Relaxed structures from a DFT study of SiHN(CH3)2 adsorbed on Si-terminated NbSi2(10-12)

They can include metastable forms and reference structures, such as a clean host or a free molecule. Learned potentials proposed many of the starting structures, and made any amorphous part.

A slab (C2H7NNb27Si61), relaxed in rev-vdW-DF2 with the first 45 atoms held:
98
Lattice="14.3393 0 0 -4.658 10.7008 0 0 0 25" pbc="T T F"
Si 10.837 1.617 6
Si 6.56 2.243 6.037
Si -0.275 5.184 6
Si 9.787 5.81 6.037
Si 2.952 8.751 6
Si -1.325 9.377 6.037
Si 13.782 0.504 6.487
Si 2.67 4.071 6.487
Si 5.897 7.638 6.487
Nb 8.364 0.541 6.881
Si 4.105 1.081 6.863
Nb 11.592 4.108 6.881
Si 7.332 4.648 6.863
Nb 0.479 7.674 6.881
Si 10.559 8.215 6.863
Nb 0.284 2.986 7.313
Nb 3.511 6.553 7.313
Nb 6.738 10.12 7.313
Nb 1.702 0.082 7.744
Nb 4.929 3.648 7.744
Nb 8.156 7.215 7.744
Si 9.119 3.031 7.763
Si -1.993 6.598 7.763
Si 1.234 10.165 7.763
Si 12.238 1.901 8.138
Si 1.126 5.468 8.138
Si 4.353 9.035 8.138
Si 6.803 2.023 8.588
Si 2.526 2.649 8.626
Si 10.03 5.59 8.588
Si 5.753 6.216 8.626
Si -1.082 9.157 8.588
Si 8.981 9.783 8.626
Si 9.748 0.911 9.076
Si -1.364 4.478 9.076
Si 1.863 8.045 9.076
Nb 4.331 0.947 9.47
Si 0.071 1.487 9.451
Nb 7.558 4.514 9.47
Si 3.298 5.054 9.451
Nb 10.785 8.081 9.47
Si 6.525 8.621 9.451
Nb 10.589 3.393 9.901
Nb -0.523 6.96 9.901
Nb 2.704 10.526 9.901
Nb 12.002 0.49 10.302
Nb 0.887 4.048 10.317
Si 8.313 6.991 10.323
Nb 4.122 7.622 10.313
Si -2.807 10.555 10.316
Si 5.093 3.437 10.367
Si 8.232 2.288 10.702
Si 11.451 5.873 10.707
Si 0.347 9.438 10.707
Si 2.801 2.441 11.142
Si 12.84 3.05 11.17
Si 5.982 5.997 11.208
Si 1.729 6.63 11.187
Si 4.947 10.188 11.17
Si 9.175 9.568 11.256
Si 5.691 1.336 11.712
Si 8.957 4.887 11.71
Si -2.176 8.454 11.704
Nb 0.335 1.379 12.06
Nb 3.514 4.917 12.093
Nb 6.759 8.51 12.054
Si 10.476 1.883 12.204
Si -0.676 5.494 12.188
Si 2.577 9.03 12.226
Nb 3.338 0.177 12.395
Nb 6.666 3.789 12.422
Nb 9.814 7.338 12.403
Si 12.295 0.25 12.94
Nb 7.961 0.903 12.87
Nb 11.215 4.455 12.866
Si 4.369 7.404 12.936
Nb 0.081 8.02 12.856
Si 1.116 3.818 12.953
Si 7.436 6.205 13.195
Si -3.688 9.736 13.212
Si 3.139 2.506 13.511
Si 12.871 2.651 13.575
Si 8.999 3.276 13.609
Si 1.637 6.157 13.6
Si -2.2 6.863 13.603
Si 4.971 9.806 13.581
Si 1.041 10.402 13.595
H 6.009 3.112 14.125
Si 4.889 4.311 14.184
N 4.882 4.64 15.862
H 2.849 5.202 15.896
H 6.917 4.132 16.107
C 3.71 5.119 16.576
C 6.064 4.488 16.701
H 3.895 6.114 17.018
H 6.342 5.454 17.159
H 3.438 4.424 17.39
H 5.873 3.763 17.512

A slab (C2H7NNb27Si61), relaxed in rev-vdW-DF2 with the first 45 atoms held:
98
Lattice="14.3393 0 0 -4.658 10.7008 0 0 0 25" pbc="T T F"
Si 10.837 1.617 6
Si 6.56 2.243 6.037
Si -0.275 5.184 6
Si 9.787 5.81 6.037
Si 2.952 8.751 6
Si -1.325 9.377 6.037
Si 13.782 0.504 6.487
Si 2.67 4.071 6.487
Si 5.897 7.638 6.487
Nb 8.364 0.541 6.881
Si 4.105 1.081 6.863
Nb 11.592 4.108 6.881
Si 7.332 4.648 6.863
Nb 0.479 7.674 6.881
Si 10.559 8.215 6.863
Nb 0.284 2.986 7.313
Nb 3.511 6.553 7.313
Nb 6.738 10.12 7.313
Nb 1.702 0.082 7.744
Nb 4.929 3.648 7.744
Nb 8.156 7.215 7.744
Si 9.119 3.031 7.763
Si -1.993 6.598 7.763
Si 1.234 10.165 7.763
Si 12.238 1.901 8.138
Si 1.126 5.468 8.138
Si 4.353 9.035 8.138
Si 6.803 2.023 8.588
Si 2.526 2.649 8.626
Si 10.03 5.59 8.588
Si 5.753 6.216 8.626
Si -1.082 9.157 8.588
Si 8.981 9.783 8.626
Si 9.748 0.911 9.076
Si -1.364 4.478 9.076
Si 1.863 8.045 9.076
Nb 4.331 0.947 9.47
Si 0.071 1.487 9.451
Nb 7.558 4.514 9.47
Si 3.298 5.054 9.451
Nb 10.785 8.081 9.47
Si 6.525 8.621 9.451
Nb 10.589 3.393 9.901
Nb -0.523 6.96 9.901
Nb 2.704 10.526 9.901
Nb 11.998 0.491 10.295
Si 5.095 3.427 10.323
Nb 0.898 4.061 10.308
Si 8.308 6.99 10.319
Nb 4.121 7.624 10.307
Si -2.797 10.576 10.338
Si 8.224 2.302 10.71
Si 11.454 5.863 10.706
Si 0.355 9.416 10.691
Si 2.736 2.423 11.188
Si 12.835 3.06 11.165
Si 1.72 6.629 11.175
Si 4.949 10.197 11.181
Si 5.95 5.994 11.271
Si 9.155 9.576 11.29
Si 5.74 1.304 11.697
Si 8.933 4.886 11.71
Si -2.156 8.441 11.691
Nb 3.518 4.943 12.045
Nb 6.761 8.508 12.04
Nb 0.311 1.394 12.077
Si 10.453 1.913 12.206
Si -0.659 5.467 12.23
Si 2.583 9.027 12.213
Nb 3.379 0.214 12.409
Nb 6.59 3.762 12.416
Nb 9.811 7.321 12.397
Si 12.21 0.247 12.909
Nb 7.97 0.885 12.869
Si 1.139 3.85 12.917
Nb 11.193 4.451 12.859
Si 4.372 7.358 12.948
Nb 0.076 8.028 12.861
Si 4.216 2.641 13.143
Si 7.45 6.196 13.215
Si -3.63 9.734 13.273
Si 12.84 2.634 13.575
Si 8.919 3.294 13.608
Si 1.708 6.211 13.585
Si -2.21 6.862 13.599
Si 4.922 9.727 13.579
Si 1.06 10.418 13.598
Si 1.771 1.246 14.247
N -3.483 10.312 15.12
H 13.478 0.202 15.295
H -1.51 9.59 15.434
H 1.873 2.134 15.464
C 9.591 10.392 15.886
C -2.463 9.655 15.972
H 9.239 9.377 16.133
H -2.792 8.639 16.243
H 0.081 0.255 16.816
H -2.327 10.251 16.889

A slab (C2H7NNb27Si61), relaxed in rev-vdW-DF2 with the first 45 atoms held:
98
Lattice="14.3393 0 0 -4.658 10.7008 0 0 0 25" pbc="T T F"
Si 10.837 1.617 6
Si 6.56 2.243 6.037
Si -0.275 5.184 6
Si 9.787 5.81 6.037
Si 2.952 8.751 6
Si -1.325 9.377 6.037
Si 13.782 0.504 6.487
Si 2.67 4.071 6.487
Si 5.897 7.638 6.487
Nb 8.364 0.541 6.881
Si 4.105 1.081 6.863
Nb 11.592 4.108 6.881
Si 7.332 4.648 6.863
Nb 0.479 7.674 6.881
Si 10.559 8.215 6.863
Nb 0.284 2.986 7.313
Nb 3.511 6.553 7.313
Nb 6.738 10.12 7.313
Nb 1.702 0.082 7.744
Nb 4.929 3.648 7.744
Nb 8.156 7.215 7.744
Si 9.119 3.031 7.763
Si -1.993 6.598 7.763
Si 1.234 10.165 7.763
Si 12.238 1.901 8.138
Si 1.126 5.468 8.138
Si 4.353 9.035 8.138
Si 6.803 2.023 8.588
Si 2.526 2.649 8.626
Si 10.03 5.59 8.588
Si 5.753 6.216 8.626
Si -1.082 9.157 8.588
Si 8.981 9.783 8.626
Si 9.748 0.911 9.076
Si -1.364 4.478 9.076
Si 1.863 8.045 9.076
Nb 4.331 0.947 9.47
Si 0.071 1.487 9.451
Nb 7.558 4.514 9.47
Si 3.298 5.054 9.451
Nb 10.785 8.081 9.47
Si 6.525 8.621 9.451
Nb 10.589 3.393 9.901
Nb -0.523 6.96 9.901
Nb 2.704 10.526 9.901
Nb 12.005 0.495 10.309
Si 5.092 3.421 10.322
Nb 0.891 4.057 10.305
Si 8.313 6.996 10.33
Nb 4.128 7.622 10.305
Si -2.807 10.559 10.33
Si 8.221 2.302 10.706
Si 11.445 5.869 10.716
Si 0.333 9.432 10.721
Si 2.721 2.431 11.234
Si 12.831 3.065 11.182
Si 1.741 6.607 11.153
Si 4.949 10.201 11.185
Si 5.964 5.997 11.252
Si 9.182 9.57 11.257
Si -2.173 8.459 11.649
Si 5.698 1.327 11.716
Si 8.933 4.902 11.721
Nb 0.305 1.381 12.03
Nb 3.547 4.945 12.034
Nb 6.76 8.518 12.041
Si 10.463 1.904 12.224
Si -0.633 5.434 12.22
Si 2.575 9.026 12.22
Nb 6.582 3.767 12.416
Nb 9.818 7.355 12.437
Nb 3.334 0.19 12.472
Nb 0.075 7.996 12.841
Si 12.258 0.225 12.945
Nb 7.971 0.901 12.855
Si 1.185 3.761 12.945
Nb 11.196 4.448 12.874
Si 4.38 7.38 12.94
Si 4.181 2.656 13.189
Si 7.414 6.211 13.219
Si -3.639 9.787 13.225
Si 1.733 6.175 13.545
Si -2.193 6.847 13.544
Si 12.807 2.595 13.577
Si 8.922 3.291 13.609
Si 4.929 9.755 13.589
Si 1.072 10.419 13.684
Si -1.058 9.444 14.712
N 0.505 10.255 15.533
H 4.283 1.47 15.742
H 1.551 8.421 15.75
H -1.89 9.222 15.95
C 4.94 0.795 16.306
C 1.364 9.339 16.323
H 5.9 1.302 16.494
H 2.324 9.831 16.548
H 4.465 0.544 17.268
H 0.857 9.081 17.267

A slab (C2H7NNb27Si61), relaxed in rev-vdW-DF2 with the first 45 atoms held:
98
Lattice="14.3393 0 0 -4.658 10.7008 0 0 0 25" pbc="T T F"
Si 10.837 1.617 6
Si 6.56 2.243 6.037
Si -0.275 5.184 6
Si 9.787 5.81 6.037
Si 2.952 8.751 6
Si -1.325 9.377 6.037
Si 13.782 0.504 6.487
Si 2.67 4.071 6.487
Si 5.897 7.638 6.487
Nb 8.364 0.541 6.881
Si 4.105 1.081 6.863
Nb 11.592 4.108 6.881
Si 7.332 4.648 6.863
Nb 0.479 7.674 6.881
Si 10.559 8.215 6.863
Nb 0.284 2.986 7.313
Nb 3.511 6.553 7.313
Nb 6.738 10.12 7.313
Nb 1.702 0.082 7.744
Nb 4.929 3.648 7.744
Nb 8.156 7.215 7.744
Si 9.119 3.031 7.763
Si -1.993 6.598 7.763
Si 1.234 10.165 7.763
Si 12.238 1.901 8.138
Si 1.126 5.468 8.138
Si 4.353 9.035 8.138
Si 6.803 2.023 8.588
Si 2.526 2.649 8.626
Si 10.03 5.59 8.588
Si 5.753 6.216 8.626
Si -1.082 9.157 8.588
Si 8.981 9.783 8.626
Si 9.748 0.911 9.076
Si -1.364 4.478 9.076
Si 1.863 8.045 9.076
Nb 4.331 0.947 9.47
Si 0.071 1.487 9.451
Nb 7.558 4.514 9.47
Si 3.298 5.054 9.451
Nb 10.785 8.081 9.47
Si 6.525 8.621 9.451
Nb 10.589 3.393 9.901
Nb -0.523 6.96 9.901
Nb 2.704 10.526 9.901
Nb 12.002 0.49 10.302
Nb 0.887 4.048 10.317
Si 8.313 6.991 10.323
Nb 4.122 7.622 10.313
Si -2.807 10.555 10.316
Si 5.093 3.437 10.367
Si 8.232 2.288 10.702
Si 11.451 5.873 10.707
Si 0.347 9.438 10.707
Si 2.801 2.441 11.142
Si 12.84 3.05 11.17
Si 5.982 5.997 11.209
Si 1.729 6.63 11.187
Si 4.947 10.188 11.17
Si 9.174 9.568 11.255
Si 5.691 1.336 11.712
Si 8.957 4.887 11.71
Si -2.176 8.454 11.704
Nb 0.335 1.379 12.06
Nb 3.514 4.917 12.092
Nb 6.759 8.51 12.054
Si 10.476 1.883 12.204
Si -0.676 5.494 12.189
Si 2.577 9.03 12.226
Nb 3.338 0.176 12.395
Nb 6.666 3.789 12.422
Nb 9.814 7.338 12.403
Si 12.295 0.25 12.94
Nb 7.961 0.904 12.87
Nb 11.215 4.455 12.866
Si 4.369 7.403 12.936
Nb 0.082 8.02 12.855
Si 1.117 3.819 12.953
Si 7.436 6.205 13.195
Si -3.688 9.736 13.211
Si 3.137 2.505 13.513
Si 12.871 2.651 13.575
Si 8.999 3.276 13.609
Si 1.641 6.159 13.6
Si -2.2 6.863 13.603
Si 4.971 9.806 13.581
Si 1.04 10.402 13.595
H 6.013 3.107 14.125
Si 4.885 4.299 14.184
N 4.874 4.633 15.862
H 2.823 5.124 15.899
H 6.923 4.187 16.102
C 3.69 5.083 16.575
C 6.064 4.529 16.695
H 3.842 6.091 17.001
H 6.318 5.51 17.136
H 3.447 4.392 17.402
H 5.899 3.813 17.52

A slab (C2H7NNb27Si61), relaxed in rev-vdW-DF2 with the first 45 atoms held:
98
Lattice="14.3393 0 0 -4.658 10.7008 0 0 0 25" pbc="T T F"
Si 10.837 1.617 6
Si 6.56 2.243 6.037
Si -0.275 5.184 6
Si 9.787 5.81 6.037
Si 2.952 8.751 6
Si -1.325 9.377 6.037
Si 13.782 0.504 6.487
Si 2.67 4.071 6.487
Si 5.897 7.638 6.487
Nb 8.364 0.541 6.881
Si 4.105 1.081 6.863
Nb 11.592 4.108 6.881
Si 7.332 4.648 6.863
Nb 0.479 7.674 6.881
Si 10.559 8.215 6.863
Nb 0.284 2.986 7.313
Nb 3.511 6.553 7.313
Nb 6.738 10.12 7.313
Nb 1.702 0.082 7.744
Nb 4.929 3.648 7.744
Nb 8.156 7.215 7.744
Si 9.119 3.031 7.763
Si -1.993 6.598 7.763
Si 1.234 10.165 7.763
Si 12.238 1.901 8.138
Si 1.126 5.468 8.138
Si 4.353 9.035 8.138
Si 6.803 2.023 8.588
Si 2.526 2.649 8.626
Si 10.03 5.59 8.588
Si 5.753 6.216 8.626
Si -1.082 9.157 8.588
Si 8.981 9.783 8.626
Si 9.748 0.911 9.076
Si -1.364 4.478 9.076
Si 1.863 8.045 9.076
Nb 4.331 0.947 9.47
Si 0.071 1.487 9.451
Nb 7.558 4.514 9.47
Si 3.298 5.054 9.451
Nb 10.785 8.081 9.47
Si 6.525 8.621 9.451
Nb 10.589 3.393 9.901
Nb -0.523 6.96 9.901
Nb 2.704 10.526 9.901
Nb 12.005 0.49 10.309
Si 5.083 3.429 10.343
Nb 0.882 4.055 10.302
Si 8.322 6.989 10.321
Nb 4.123 7.622 10.32
Si -2.806 10.553 10.325
Si 8.225 2.292 10.71
Si 11.447 5.871 10.709
Si 0.338 9.441 10.712
Si 2.72 2.414 11.188
Si 12.835 3.059 11.178
Si 5.992 5.995 11.17
Si 1.726 6.642 11.189
Si 4.944 10.196 11.181
Si 9.179 9.557 11.254
Si 5.69 1.341 11.74
Si 8.942 4.866 11.722
Si -2.173 8.458 11.705
Nb 0.304 1.374 12.037
Nb 6.754 8.515 12.043
Nb 3.538 4.936 12.106
Si 10.472 1.884 12.204
Si -0.656 5.464 12.191
Si 2.571 9.023 12.23
Nb 3.349 0.196 12.419
Nb 9.82 7.331 12.412
Nb 6.593 3.792 12.453
Si 12.273 0.221 12.948
Nb 7.966 0.885 12.871
Si 1.147 3.753 12.933
Nb 11.199 4.446 12.863
Si 4.4 7.444 12.932
Nb 0.078 8.011 12.863
Si 7.448 6.256 13.16
Si -3.685 9.759 13.208
Si 3.972 2.603 13.261
Si 12.793 2.584 13.572
Si 8.964 3.255 13.61
Si 1.582 6.083 13.583
Si -2.191 6.848 13.594
Si 4.963 9.793 13.597
Si 1.049 10.392 13.61
Si 5.126 5.002 14.124
H 6.02 3.548 14.28
H 3.318 6.482 15.72
N 5.131 5.399 15.788
H 6.981 4.437 16.137
C 4.114 6.217 16.431
C 6.226 5.024 16.676
H 4.554 7.153 16.82
H 6.714 5.925 17.088
H 3.656 5.672 17.275
H 5.848 4.419 17.519
